Relaxed structures from a DFT study of an adlayer of CH3O on Co/Si-terminated CoSi(100)

They can include metastable forms and reference structures, such as a clean host or a free molecule. Learned potentials proposed many of the starting structures, and made any amorphous part.

A slab (C12Co48H36O12Si48), relaxed in rev-vdW-DF2 with the first 48 atoms held:
156
Lattice="12.4992 0 0 -3.1248 9.3744 0 0 0 25" pbc="T T F"
Co 0 2.219 6
Co 6.25 2.219 6
Co 3.125 5.344 6
Co 9.374 5.344 6
Co 0 8.469 6
Co 6.25 8.469 6
Si 0.983 0 6.055
Si 7.232 0 6.055
Si 4.107 3.125 6.055
Si 10.357 3.125 6.055
Si 0.983 6.25 6.055
Si 7.232 6.25 6.055
Si 4.687 0.58 6.874
Si 10.937 0.58 6.874
Co 2.468 1.562 6.929
Co 8.718 1.562 6.929
Si 1.562 3.704 6.874
Si 7.812 3.704 6.874
Co -0.657 4.687 6.929
Co 5.593 4.687 6.929
Si -1.562 6.829 6.874
Si 4.687 6.829 6.874
Co 2.468 7.812 6.929
Co 8.718 7.812 6.929
Co 4.687 2.468 8.21
Co 10.937 2.468 8.21
Co 1.562 5.593 8.21
Co 7.812 5.593 8.21
Co -1.562 8.718 8.21
Co 4.687 8.718 8.21
Si 0.58 1.562 8.264
Si 6.829 1.562 8.264
Si 3.704 4.687 8.264
Si 9.954 4.687 8.264
Si 0.58 7.812 8.264
Si 6.829 7.812 8.264
Co 5.344 0 9.139
Co 11.594 0 9.139
Si 3.125 0.983 9.084
Si 9.374 0.983 9.084
Co 2.219 3.125 9.139
Co 8.469 3.125 9.139
Si 0 4.107 9.084
Si 6.25 4.107 9.084
Co -0.906 6.25 9.139
Co 5.344 6.25 9.139
Si 3.125 7.232 9.084
Si 9.374 7.232 9.084
Co -0.001 2.219 10.395
Co 6.247 2.222 10.424
Co 3.155 5.35 10.407
Co 9.394 5.356 10.406
Co 0.006 8.45 10.43
Co 6.242 8.471 10.41
Si 7.224 0.008 10.528
Si 4.104 3.104 10.505
Si 10.347 3.111 10.477
Si 0.997 6.237 10.484
Si 7.239 6.222 10.487
Si -2.146 9.347 10.525
Si 4.646 0.521 11.349
Si 10.889 0.573 11.321
Co 2.462 1.52 11.287
Co 8.723 1.568 11.306
Si 1.588 3.679 11.286
Co -0.608 4.623 11.286
Co 5.615 4.637 11.309
Si -1.531 6.801 11.319
Si 4.712 6.794 11.314
Co 2.518 7.768 11.328
Co 8.757 7.775 11.337
Si 7.774 3.672 11.391
Co 4.676 2.36 12.594
Co 10.992 2.482 12.576
Co 1.619 5.571 12.563
Co 7.894 5.611 12.61
Si 6.834 7.811 12.624
Si 0.598 1.598 12.694
Si 10.011 4.661 12.654
Co -1.592 8.65 12.668
Co 4.678 8.68 12.659
Si 6.894 1.597 12.761
Si 3.793 4.683 12.796
Si 0.649 7.732 12.779
Co 2.262 3.116 13.35
Co 11.544 0.047 13.395
Co -0.811 6.103 13.357
Co 5.423 6.202 13.381
Co 2.254 9.241 13.394
Co 8.626 3.131 13.511
Si 3.21 7.066 13.616
Si 0.151 3.992 13.652
Si 9.392 7.102 13.703
Si 9.875 1.362 14.328
Si 3.626 1.366 14.389
O 8.661 0.097 14.455
O 2.327 0.188 14.541
Si 6.908 4.704 14.501
O -2.041 6.361 14.91
O 8.469 8.057 14.851
O 5.941 3.449 15.13
O 4.807 0.404 15.258
O -0.419 3.971 15.259
O 8.388 4.224 15.254
O 3.038 6.869 15.298
H 0.852 1.419 15.378
O 6.239 6.007 15.426
H 6.922 0.17 15.567
C 1.376 0.477 15.577
O 3.185 2.479 15.595
H 2.741 4.84 15.608
H -2.475 9.051 15.581
C 4.813 9.148 15.647
H 1.275 5.842 15.688
H 4.761 8.063 15.723
O 10.378 1.58 15.93
C 2.35 5.819 15.932
H -0.744 7.651 15.884
H 7.451 2.336 16.046
C -1.423 6.827 16.109
H 1.07 7.954 16.052
C 6.439 2.714 16.24
C 8.015 8.029 16.197
H 6.952 8.275 16.222
H 1.307 3.571 16.344
H 5.79 1.853 16.396
H 10.09 4.132 16.378
C 1.418 8.933 16.385
H 8.426 0.187 16.532
C 0.221 3.571 16.453
C 9.035 4.4 16.506
H -0.858 5.986 16.53
H 1.863 0.526 16.562
H 4.901 4.968 16.648
H 8.15 7.028 16.619
H -0.108 2.56 16.737
C 5.611 5.804 16.694
H 8.966 5.45 16.813
H -2.176 7.157 16.84
H 8.578 8.767 16.793
H 2.356 8.794 16.945
H 3.794 0.018 17.044
C 3.316 2.586 17.003
H 2.477 5.927 17.026
H 5.073 6.715 16.985
H 6.461 3.323 17.164
C 10.034 1.564 17.293
H 3.432 3.646 17.277
H 8.569 3.785 17.29
H -0.056 4.264 17.27
H 4.195 2.048 17.377
H 8.976 1.805 17.479
H 2.423 2.196 17.523
H 6.379 5.588 17.458
H 10.239 0.576 17.745
H 10.641 2.31 17.833

A slab (C12Co48H36O12Si48), relaxed in rev-vdW-DF2 with the first 48 atoms held:
156
Lattice="12.4992 0 0 -3.1248 9.3744 0 0 0 25" pbc="T T F"
Co 0 2.219 6
Co 6.25 2.219 6
Co 3.125 5.344 6
Co 9.374 5.344 6
Co 0 8.469 6
Co 6.25 8.469 6
Si 0.983 0 6.055
Si 7.232 0 6.055
Si 4.107 3.125 6.055
Si 10.357 3.125 6.055
Si 0.983 6.25 6.055
Si 7.232 6.25 6.055
Si 4.687 0.58 6.874
Si 10.937 0.58 6.874
Co 2.468 1.562 6.929
Co 8.718 1.562 6.929
Si 1.562 3.704 6.874
Si 7.812 3.704 6.874
Co -0.657 4.687 6.929
Co 5.593 4.687 6.929
Si -1.562 6.829 6.874
Si 4.687 6.829 6.874
Co 2.468 7.812 6.929
Co 8.718 7.812 6.929
Co 4.687 2.468 8.21
Co 10.937 2.468 8.21
Co 1.562 5.593 8.21
Co 7.812 5.593 8.21
Co -1.562 8.718 8.21
Co 4.687 8.718 8.21
Si 0.58 1.562 8.264
Si 6.829 1.562 8.264
Si 3.704 4.687 8.264
Si 9.954 4.687 8.264
Si 0.58 7.812 8.264
Si 6.829 7.812 8.264
Co 5.344 0 9.139
Co 11.594 0 9.139
Si 3.125 0.983 9.084
Si 9.374 0.983 9.084
Co 2.219 3.125 9.139
Co 8.469 3.125 9.139
Si 0 4.107 9.084
Si 6.25 4.107 9.084
Co -0.906 6.25 9.139
Co 5.344 6.25 9.139
Si 3.125 7.232 9.084
Si 9.374 7.232 9.084
Co -0.006 2.218 10.396
Co 6.242 2.229 10.423
Co 9.373 5.338 10.432
Co 3.159 5.359 10.404
Co 0.025 8.46 10.405
Co 6.23 8.458 10.419
Si 7.223 0.002 10.523
Si 4.105 3.109 10.514
Si 10.341 3.112 10.493
Si 0.999 6.24 10.48
Si -2.148 9.359 10.457
Si 7.237 6.204 10.554
Si 10.892 0.556 11.33
Co 2.473 1.512 11.268
Co 8.728 1.556 11.277
Si 1.581 3.656 11.287
Co -0.61 4.629 11.281
Co 5.639 4.649 11.31
Si -1.56 6.774 11.296
Si 4.721 6.802 11.327
Co 2.515 7.785 11.344
Co 8.731 7.763 11.306
Si 4.622 0.567 11.385
Si 7.784 3.728 11.396
Co 1.62 5.539 12.542
Co -1.552 8.654 12.492
Co 10.991 2.473 12.59
Si 0.61 1.534 12.709
Si 6.886 1.574 12.698
Co 4.759 2.456 12.655
Si 0.64 7.784 12.732
Si 6.842 7.84 12.679
Co 4.633 8.675 12.691
Si 10.073 4.619 12.762
Si 3.766 4.675 12.761
Co 8.065 5.713 12.809
Co -0.782 6.123 13.334
Co 2.24 3.061 13.371
Co 8.531 3.079 13.445
Co 5.409 6.178 13.397
Co 2.204 9.292 13.433
Co 8.474 9.366 13.404
Si 0.125 4.007 13.646
Si 3.161 7.052 13.615
Si 9.569 7.251 13.785
Si 9.879 1.305 14.252
O 8.496 0.224 14.491
Si 4.212 2.026 14.786
Si 7.525 5.132 14.877
O 2.525 1.785 14.954
O 7.348 3.434 15.01
O -1.661 6.739 14.978
O 8.6 8.088 14.996
O 4.884 0.533 15.332
O 0.011 3.803 15.314
O 6.012 5.759 15.348
O 2.88 6.896 15.297
H -0.959 8.697 15.254
H 1.299 5.578 15.603
H 0.223 7.405 15.55
H 0.651 1.49 15.713
H 2.912 4.851 15.731
C -0.831 7.687 15.672
H 4.47 8.165 15.655
H 6.253 8.191 15.739
C 5.349 8.809 15.686
O 10.351 1.659 15.831
H 7.067 1.629 15.918
C 2.323 5.761 15.942
H 10.6 4.269 15.999
C 1.662 1.702 16.091
O 4.522 3.08 16.062
C 7.372 2.643 16.199
O 8.513 5.458 16.188
C -0.847 4.291 16.319
C 8.818 8.286 16.385
H 8.402 0.088 16.567
H 8.381 2.627 16.616
H 1.626 2.655 16.634
H -0.59 5.326 16.597
H 2.316 8.385 16.586
H 9.292 9.254 16.572
C 5.574 5.927 16.7
H 4.56 6.333 16.686
H -1.085 7.673 16.746
C 1.85 9.372 16.661
H 1.997 0.891 16.756
H 9.441 7.478 16.775
H 6.664 3.046 16.928
H 7.85 8.256 16.905
H 2.32 5.952 17.032
H 0.851 9.274 17.115
C 10.41 1.526 17.221
H -0.712 3.661 17.212
H 5.573 4.965 17.222
H 6.238 6.626 17.233
H 5.591 0.657 17.291
C 4.145 2.973 17.425
H 9.938 0.603 17.594
H 11.463 1.522 17.554
C 8.53 5.213 17.577
H 3.628 2.036 17.671
H 9.918 2.379 17.721
H 3.483 3.812 17.697
H 9.469 4.699 17.847
H 7.69 4.596 17.93
H 5.042 3.027 18.071
H 8.499 6.168 18.133

A slab (C12Co48H36O12Si48), relaxed in rev-vdW-DF2 with the first 48 atoms held:
156
Lattice="12.4992 0 0 -3.1248 9.3744 0 0 0 25" pbc="T T F"
Co 0 2.219 6
Co 6.25 2.219 6
Co 3.125 5.344 6
Co 9.374 5.344 6
Co 0 8.469 6
Co 6.25 8.469 6
Si 0.983 0 6.055
Si 7.232 0 6.055
Si 4.107 3.125 6.055
Si 10.357 3.125 6.055
Si 0.983 6.25 6.055
Si 7.232 6.25 6.055
Si 4.687 0.58 6.874
Si 10.937 0.58 6.874
Co 2.468 1.562 6.929
Co 8.718 1.562 6.929
Si 1.562 3.704 6.874
Si 7.812 3.704 6.874
Co -0.657 4.687 6.929
Co 5.593 4.687 6.929
Si -1.562 6.829 6.874
Si 4.687 6.829 6.874
Co 2.468 7.812 6.929
Co 8.718 7.812 6.929
Co 4.687 2.468 8.21
Co 10.937 2.468 8.21
Co 1.562 5.593 8.21
Co 7.812 5.593 8.21
Co -1.562 8.718 8.21
Co 4.687 8.718 8.21
Si 0.58 1.562 8.264
Si 6.829 1.562 8.264
Si 3.704 4.687 8.264
Si 9.954 4.687 8.264
Si 0.58 7.812 8.264
Si 6.829 7.812 8.264
Co 5.344 0 9.139
Co 11.594 0 9.139
Si 3.125 0.983 9.084
Si 9.374 0.983 9.084
Co 2.219 3.125 9.139
Co 8.469 3.125 9.139
Si 0 4.107 9.084
Si 6.25 4.107 9.084
Co -0.906 6.25 9.139
Co 5.344 6.25 9.139
Si 3.125 7.232 9.084
Si 9.374 7.232 9.084
Co 0.012 2.22 10.415
Co 6.248 2.228 10.419
Co 9.4 5.34 10.389
Co 3.149 5.358 10.415
Co 0.011 8.489 10.402
Co 6.264 8.472 10.404
Si 0.978 0.021 10.502
Si 7.225 0 10.487
Si 4.088 3.122 10.52
Si 10.363 3.093 10.491
Si 0.992 6.229 10.504
Si 7.24 6.245 10.469
Co 8.73 1.529 11.289
Co 2.491 1.55 11.324
Si 7.858 3.676 11.297
Co -0.647 4.643 11.274
Co 5.627 4.648 11.328
Si -1.557 6.772 11.281
Si 4.721 6.809 11.276
Co 8.744 7.776 11.292
Si 10.921 0.539 11.356
Si 4.641 0.592 11.407
Si 1.483 3.648 11.446
Co 2.468 7.801 11.381
Co 7.895 5.607 12.521
Co -1.566 8.614 12.537
Co 10.972 2.393 12.576
Co 4.758 2.545 12.624
Co 1.652 5.6 12.585
Co 4.7 8.679 12.56
Si 6.891 1.552 12.707
Si 6.898 7.813 12.731
Si 0.567 7.89 12.691
Si 3.729 4.656 12.808
Si 10.029 4.677 12.762
Si 0.734 1.57 12.887
Co 8.513 3.093 13.42
Co -0.838 6.218 13.373
Co 5.394 6.217 13.369
Co 8.599 9.286 13.389
Si 6.442 4.052 13.521
Si 3.298 7.082 13.515
Co 2.219 9.358 13.523
Co 2.32 3.06 13.59
Si 9.461 7.127 13.645
Si 9.914 1.402 14.409
O 8.758 0.185 14.831
O 6.04 5.025 14.933
O 0.067 5.375 14.912
O 2.489 7.727 14.892
O 4.674 0.92 15.123
O 11.283 0.762 15.211
Si 3.082 1.715 15.233
Si 1.265 4.111 15.245
O 9.268 7.037 15.335
H 6.718 1.123 15.365
O 9.309 2.681 15.417
H -0.157 7.392 15.35
H 5.315 7.619 15.411
H 7.005 8.124 15.531
O 2.141 0.368 15.575
H 5.789 2.617 15.611
H 8.793 5.015 15.553
C 5.971 8.461 15.68
C 5.793 1.536 15.782
C -0.163 6.427 15.879
H 4.359 4.429 16.03
C 8.79 5.958 16.12
C 5.347 4.883 16.172
O 0.38 3.162 16.315
O 2.243 5.029 16.277
H -1.14 6.278 16.347
C 2.894 7.888 16.251
H 3.608 8.709 16.357
H 7.759 6.162 16.456
C 11.548 0.483 16.591
H 10.988 3.985 16.569
H 5.234 5.887 16.607
H 0.632 6.434 16.628
H 3.339 6.956 16.609
O 3.35 2.466 16.716
C 8.628 2.556 16.665
H 7.786 3.263 16.687
H 5.819 8.727 16.742
H 8.65 8.791 16.705
H 8.246 1.536 16.82
H 1.997 8.116 16.846
H -1.726 8.323 16.843
H -0.092 1.093 16.883
H 5.765 1.334 16.861
H 5.952 4.278 16.87
C -1.016 9.159 16.869
H 9.432 5.849 17.014
H 10.676 0.745 17.209
C -0.637 3.674 17.16
H -0.026 8.773 17.172
H 9.318 2.808 17.486
H 1.773 0.506 17.631
C 2.319 4.92 17.681
H -0.296 4.529 17.77
H -0.942 2.875 17.854
C 3.77 2.086 18.006
H 1.863 3.991 18.05
H 3.376 4.932 17.999
H 4.148 1.052 18.063
H 1.812 5.778 18.168
H 4.577 2.763 18.344
H 2.933 2.174 18.721

A slab (C13Co48H39O13Si48), relaxed in rev-vdW-DF2 with the first 48 atoms held:
161
Lattice="12.4992 0 0 -3.1248 9.3744 0 0 0 25" pbc="T T F"
Co 0 2.219 6
Co 6.25 2.219 6
Co 3.125 5.344 6
Co 9.374 5.344 6
Co 0 8.469 6
Co 6.25 8.469 6
Si 0.983 0 6.055
Si 7.232 0 6.055
Si 4.107 3.125 6.055
Si 10.357 3.125 6.055
Si 0.983 6.25 6.055
Si 7.232 6.25 6.055
Si 4.687 0.58 6.874
Si 10.937 0.58 6.874
Co 2.468 1.562 6.929
Co 8.718 1.562 6.929
Si 1.562 3.704 6.874
Si 7.812 3.704 6.874
Co -0.657 4.687 6.929
Co 5.593 4.687 6.929
Si -1.562 6.829 6.874
Si 4.687 6.829 6.874
Co 2.468 7.812 6.929
Co 8.718 7.812 6.929
Co 4.687 2.468 8.21
Co 10.937 2.468 8.21
Co 1.562 5.593 8.21
Co 7.812 5.593 8.21
Co -1.562 8.718 8.21
Co 4.687 8.718 8.21
Si 0.58 1.562 8.264
Si 6.829 1.562 8.264
Si 3.704 4.687 8.264
Si 9.954 4.687 8.264
Si 0.58 7.812 8.264
Si 6.829 7.812 8.264
Co 5.344 0 9.139
Co 11.594 0 9.139
Si 3.125 0.983 9.084
Si 9.374 0.983 9.084
Co 2.219 3.125 9.139
Co 8.469 3.125 9.139
Si 0 4.107 9.084
Si 6.25 4.107 9.084
Co -0.906 6.25 9.139
Co 5.344 6.25 9.139
Si 3.125 7.232 9.084
Si 9.374 7.232 9.084
Co -0.001 2.225 10.428
Co 6.244 2.221 10.403
Co 3.131 5.338 10.405
Co 9.4 5.358 10.402
Co -0.004 8.481 10.412
Co 6.284 8.452 10.405
Si 0.978 0.02 10.531
Si 4.087 3.107 10.505
Si 10.353 3.113 10.478
Si 0.986 6.23 10.496
Si 7.246 6.228 10.501
Si 4.112 9.36 10.476
Si 4.642 0.574 11.345
Co 8.736 1.503 11.263
Co 2.468 1.585 11.326
Si 7.831 3.623 11.324
Co -0.646 4.646 11.281
Co 5.602 4.628 11.334
Si -1.53 6.81 11.301
Si 4.693 6.801 11.271
Co 2.495 7.784 11.277
Si 10.896 0.536 11.38
Si 1.501 3.709 11.414
Co 8.785 7.777 11.388
Co 7.857 5.484 12.548
Co 4.733 8.652 12.549
Co 10.888 2.447 12.555
Co 4.758 2.482 12.637
Co 1.653 5.685 12.602
Co -1.568 8.696 12.649
Si 6.909 1.504 12.721
Si 3.696 4.704 12.708
Si 0.633 7.807 12.697
Si 6.893 7.758 12.736
Si 0.592 1.698 12.757
Si 10.01 4.631 12.821
Co -0.819 6.127 13.335
Co 5.357 6.239 13.347
Co 2.303 9.263 13.359
Co 8.509 9.306 13.439
Co 8.613 2.882 13.472
Co 2.144 3.277 13.572
Si 9.525 7.005 13.605
Si 6.302 3.976 13.674
Si 3.279 7.22 13.717
O 2.461 0.197 14.343
Si 3.757 1.363 14.306
O 5.348 4.901 14.815
Si 9.452 1.374 14.96
O 7.38 3.426 14.956
O 5.481 9.28 15.116
O 11.054 0.763 15.207
O -0.137 5.704 15.167
O 4.857 0.39 15.275
Si 0.956 4.346 15.28
O 9.079 7.141 15.255
H -2.318 8.909 15.323
O 3.072 6.912 15.354
C 1.571 0.295 15.462
H 1.098 1.283 15.487
O 3.274 2.46 15.511
H 7.591 5.418 15.529
H 5.443 7.272 15.461
H 0.98 7.437 15.488
H 7.074 7.957 15.499
H 9.026 4.381 15.732
H -0.768 7.554 15.724
H 6.817 0.835 15.778
C 7.94 4.421 15.823
C 6.031 8.144 15.779
C 0.1 6.925 15.883
H 5.683 2.184 15.971
O -0.085 3.258 16.036
C 5.806 1.103 16.086
C 5.05 4.851 16.206
H 3.963 4.904 16.323
H 10.294 5.836 16.346
H 2.109 0.102 16.401
O 9.187 2.084 16.463
C 9.599 6.67 16.489
C 11.447 0.459 16.569
H 5.435 3.911 16.623
O 1.922 4.851 16.566
C 3.179 7.517 16.618
H 3.805 8.411 16.59
H 8.688 8.811 16.613
H 5.543 5.686 16.73
H -0.282 1.172 16.88
C 3.128 2.234 16.915
H 10.573 3.608 16.914
H 7.652 4.2 16.862
H 5.962 8.244 16.878
H 0.216 6.726 16.96
H -2.371 7.478 17.024
H 2.189 7.803 17.005
H 5.644 0.827 17.141
H 8.76 6.348 17.129
H 10.597 0.552 17.247
H 3.524 1.25 17.204
H 2.068 2.286 17.198
C -0.862 3.687 17.157
H 3.625 6.799 17.324
H 3.683 3.007 17.461
H -0.636 4.719 17.466
H 8.215 0.633 17.621
C 8.534 1.688 17.64
H 7.634 2.307 17.813
H -0.662 3.027 18.021
C 1.836 4.835 17.968
H 1.398 3.907 18.369
H 2.854 4.931 18.386
H 1.241 5.685 18.353
H 9.21 1.831 18.505

A slab (C13Co48H39O13Si48), relaxed in rev-vdW-DF2 with the first 48 atoms held:
161
Lattice="12.4992 0 0 -3.1248 9.3744 0 0 0 25" pbc="T T F"
Co 0 2.219 6
Co 6.25 2.219 6
Co 3.125 5.344 6
Co 9.374 5.344 6
Co 0 8.469 6
Co 6.25 8.469 6
Si 0.983 0 6.055
Si 7.232 0 6.055
Si 4.107 3.125 6.055
Si 10.357 3.125 6.055
Si 0.983 6.25 6.055
Si 7.232 6.25 6.055
Si 4.687 0.58 6.874
Si 10.937 0.58 6.874
Co 2.468 1.562 6.929
Co 8.718 1.562 6.929
Si 1.562 3.704 6.874
Si 7.812 3.704 6.874
Co -0.657 4.687 6.929
Co 5.593 4.687 6.929
Si -1.562 6.829 6.874
Si 4.687 6.829 6.874
Co 2.468 7.812 6.929
Co 8.718 7.812 6.929
Co 4.687 2.468 8.21
Co 10.937 2.468 8.21
Co 1.562 5.593 8.21
Co 7.812 5.593 8.21
Co -1.562 8.718 8.21
Co 4.687 8.718 8.21
Si 0.58 1.562 8.264
Si 6.829 1.562 8.264
Si 3.704 4.687 8.264
Si 9.954 4.687 8.264
Si 0.58 7.812 8.264
Si 6.829 7.812 8.264
Co 5.344 0 9.139
Co 11.594 0 9.139
Si 3.125 0.983 9.084
Si 9.374 0.983 9.084
Co 2.219 3.125 9.139
Co 8.469 3.125 9.139
Si 0 4.107 9.084
Si 6.25 4.107 9.084
Co -0.906 6.25 9.139
Co 5.344 6.25 9.139
Si 3.125 7.232 9.084
Si 9.374 7.232 9.084
Co -0.001 2.221 10.421
Co 6.252 2.205 10.419
Co 3.134 5.331 10.405
Co 9.389 5.351 10.405
Co -0.011 8.482 10.411
Co 6.275 8.462 10.409
Si 0.977 0.014 10.519
Si 4.107 3.1 10.507
Si 10.355 3.127 10.479
Si 0.978 6.225 10.478
Si 7.243 6.227 10.484
Si 4.121 9.366 10.507
Si 4.683 0.548 11.32
Co 8.769 1.535 11.309
Co 2.5 1.554 11.343
Co 5.61 4.632 11.279
Co -0.641 4.651 11.3
Si -1.555 6.811 11.296
Si 4.722 6.797 11.267
Co 2.501 7.752 11.303
Co 8.754 7.787 11.34
Si 10.901 0.532 11.384
Si 7.783 3.632 11.367
Si 1.534 3.679 11.36
Co 4.715 2.385 12.646
Co 10.919 2.446 12.553
Co 7.854 5.52 12.567
Co 1.606 5.587 12.587
Si 0.589 7.858 12.632
Co 4.72 8.659 12.6
Si 6.934 1.516 12.701
Si 0.592 1.63 12.7
Si 3.749 4.626 12.706
Si 6.897 7.736 12.728
Co -1.639 8.685 12.652
Si 10.03 4.719 12.768
Co 5.332 6.166 13.341
Co -0.847 6.265 13.347
Si 3.224 7.044 13.441
Co 2.173 9.34 13.413
Co 8.629 3.04 13.518
Co 2.283 3.077 13.461
Co 8.449 9.282 13.464
Si 9.417 7.058 13.684
Si 3.473 1.165 14.229
Si 6.703 4.562 14.27
O 5.7 3.16 14.444
Si 0.65 4.742 14.476
O -0.867 9.287 14.49
O 5.294 9.262 14.685
O 2.752 7.982 14.821
Si 9.231 1.363 14.868
O -0.458 3.544 14.961
H 0.971 1.366 15.236
H 6.537 7.69 15.243
H -2.745 9.054 15.232
O 10.816 0.772 15.251
H 5.716 1.275 15.305
O 7.988 4.21 15.324
O 5.786 5.59 15.326
O 0.005 6.129 15.303
C 1.25 0.317 15.41
O 1.984 4.211 15.428
O 9.406 6.721 15.356
C 6.024 2.304 15.547
H 10.508 4.829 15.579
C 5.702 8.274 15.64
H 7.093 2.3 15.696
H 4.174 4.359 15.801
H 4.854 7.619 15.823
O 3.481 1.692 15.865
H 10.255 3.126 15.875
C 11.016 3.902 15.871
C 2.329 7.707 16.142
C 4.809 5.128 16.254
H 2.262 6.623 16.303
H 1.352 8.163 16.297
H 1.585 0.193 16.448
H 5.501 2.651 16.442
O 8.773 1.75 16.475
H -0.35 1.783 16.501
H -0.646 7.634 16.522
C 11.369 1.021 16.567
H 4.18 5.975 16.559
C -0.403 6.566 16.592
C 9.026 7.185 16.621
H 6.023 8.735 16.58
C 7.928 4.33 16.745
H 7.975 7.512 16.651
H 1.378 2.765 16.826
C 1.805 3.775 16.779
H -1.091 3.983 16.904
H 3.049 8.143 16.858
H 11.771 0.099 16.981
H 7.48 5.3 16.989
H -1.283 6.034 16.959
H 9.674 8.005 16.965
C 3.742 1.089 17.103
H 3.26 0.103 17.225
H 7.272 0.469 17.165
H 10.586 1.392 17.228
H 7.318 3.548 17.209
H 8.941 4.27 17.158
H 5.306 4.732 17.156
H 4.824 0.94 17.279
H 2.786 3.76 17.274
H 1.145 4.468 17.323
H 0.411 6.434 17.323
H 9.154 6.377 17.355
C 8.08 1.128 17.525
H 3.36 1.743 17.908
H 8.758 0.524 18.16
H 7.628 1.901 18.171

A slab (C13Co48H39O13Si48), relaxed in rev-vdW-DF2 with the first 48 atoms held:
161
Lattice="12.4992 0 0 -3.1248 9.3744 0 0 0 25" pbc="T T F"
Co 0 2.219 6
Co 6.25 2.219 6
Co 3.125 5.344 6
Co 9.374 5.344 6
Co 0 8.469 6
Co 6.25 8.469 6
Si 0.983 0 6.055
Si 7.232 0 6.055
Si 4.107 3.125 6.055
Si 10.357 3.125 6.055
Si 0.983 6.25 6.055
Si 7.232 6.25 6.055
Si 4.687 0.58 6.874
Si 10.937 0.58 6.874
Co 2.468 1.562 6.929
Co 8.718 1.562 6.929
Si 1.562 3.704 6.874
Si 7.812 3.704 6.874
Co -0.657 4.687 6.929
Co 5.593 4.687 6.929
Si -1.562 6.829 6.874
Si 4.687 6.829 6.874
Co 2.468 7.812 6.929
Co 8.718 7.812 6.929
Co 4.687 2.468 8.21
Co 10.937 2.468 8.21
Co 1.562 5.593 8.21
Co 7.812 5.593 8.21
Co -1.562 8.718 8.21
Co 4.687 8.718 8.21
Si 0.58 1.562 8.264
Si 6.829 1.562 8.264
Si 3.704 4.687 8.264
Si 9.954 4.687 8.264
Si 0.58 7.812 8.264
Si 6.829 7.812 8.264
Co 5.344 0 9.139
Co 11.594 0 9.139
Si 3.125 0.983 9.084
Si 9.374 0.983 9.084
Co 2.219 3.125 9.139
Co 8.469 3.125 9.139
Si 0 4.107 9.084
Si 6.25 4.107 9.084
Co -0.906 6.25 9.139
Co 5.344 6.25 9.139
Si 3.125 7.232 9.084
Si 9.374 7.232 9.084
Co -0.02 2.235 10.414
Co 6.259 2.218 10.396
Co 3.142 5.341 10.412
Co 9.392 5.372 10.426
Co -0.015 8.459 10.4
Co 6.282 8.451 10.406
Si 0.966 0.011 10.509
Si 4.104 3.119 10.482
Si 10.337 3.143 10.494
Si 0.985 6.211 10.513
Si 7.248 6.223 10.533
Si 4.118 9.358 10.468
Si 4.658 0.529 11.298
Co 2.471 1.541 11.28
Co 8.746 1.524 11.264
Si 1.544 3.705 11.337
Co 5.638 4.641 11.282
Co -0.629 4.66 11.318
Si -1.527 6.822 11.296
Si 4.728 6.781 11.289
Co 2.495 7.742 11.318
Si 10.885 0.547 11.381
Si 7.781 3.657 11.397
Co 8.753 7.801 11.417
Co 4.734 2.38 12.521
Co 4.71 8.671 12.529
Co 10.884 2.45 12.555
Si 0.601 7.858 12.642
Co -1.592 8.742 12.637
Si 6.907 1.487 12.666
Si 0.59 1.688 12.674
Si 3.848 4.644 12.748
Co 1.673 5.597 12.657
Co 7.95 5.554 12.667
Si 6.854 7.826 12.743
Si 10.079 4.625 12.857
Co 2.336 3.137 13.357
Co -0.81 6.243 13.361
Co 5.365 6.24 13.411
Co 2.213 9.357 13.402
Co 11.567 0.018 13.503
Co 8.589 2.977 13.518
Si 3.264 7.128 13.535
Si 9.543 7.051 13.531
Si 3.63 1.286 14.192
O 2.361 0.109 14.453
O 6.843 3.255 14.566
Si 0.877 4.801 14.685
Si 7.276 4.903 14.684
O 2.489 7.94 14.889
O 8.521 0.076 15.115
Si 9.347 1.549 15.092
O 8.961 7.378 15.105
O -0.126 3.561 15.233
H -2.621 9.305 15.209
O 10.963 0.949 15.269
H 1.117 1.602 15.273
O 5.831 5.596 15.262
O -0.132 6.107 15.261
C 1.381 0.541 15.399
H 6.541 1.464 15.524
H 6.888 8.048 15.568
C 6.421 2.535 15.729
H 4.226 4.361 15.728
O 3.589 1.967 15.766
H 5.217 7.547 15.806
H 5.368 2.745 15.871
H 10.467 4.087 15.895
O 2.084 4.829 15.874
C 5.903 8.382 15.916
H 0.127 8.007 16.005
O 8.188 4.875 16.084
C 4.88 5.1 16.203
H 10.159 6.103 16.229
C 2.892 8.325 16.202
H 3.709 9.045 16.152
C -1.039 3.839 16.299
C 0.218 6.965 16.332
C 9.727 7.105 16.277
H 1.734 0.366 16.424
H -1.979 7.842 16.396
H 4.256 5.941 16.528
C 11.427 0.646 16.606
H 7.022 2.827 16.585
H 1.243 6.758 16.639
O 9.094 2.121 16.678
H 2.033 8.784 16.698
H 8.503 8.956 16.697
H -0.172 1.23 16.827
H 3.197 7.442 16.783
H 11.36 2.953 16.927
H -0.708 4.663 16.948
H 5.963 8.655 16.984
H 3.598 0.349 17.111
C 3.73 1.442 17.067
H 5.385 4.67 17.078
H 9.063 7.174 17.148
H 1.446 3.319 17.165
C 1.952 4.298 17.176
H -0.444 6.778 17.198
H 10.672 0.926 17.337
C 7.838 5.118 17.425
H 4.732 1.676 17.475
H 7.27 6.059 17.547
H 7.636 0.912 17.587
H 2.959 4.165 17.605
H 2.979 1.894 17.733
C 8.482 1.58 17.822
H 1.383 4.973 17.843
H 7.231 4.301 17.854
H 8.763 5.185 18.021
H 9.199 1.001 18.44
H 8.104 2.4 18.455
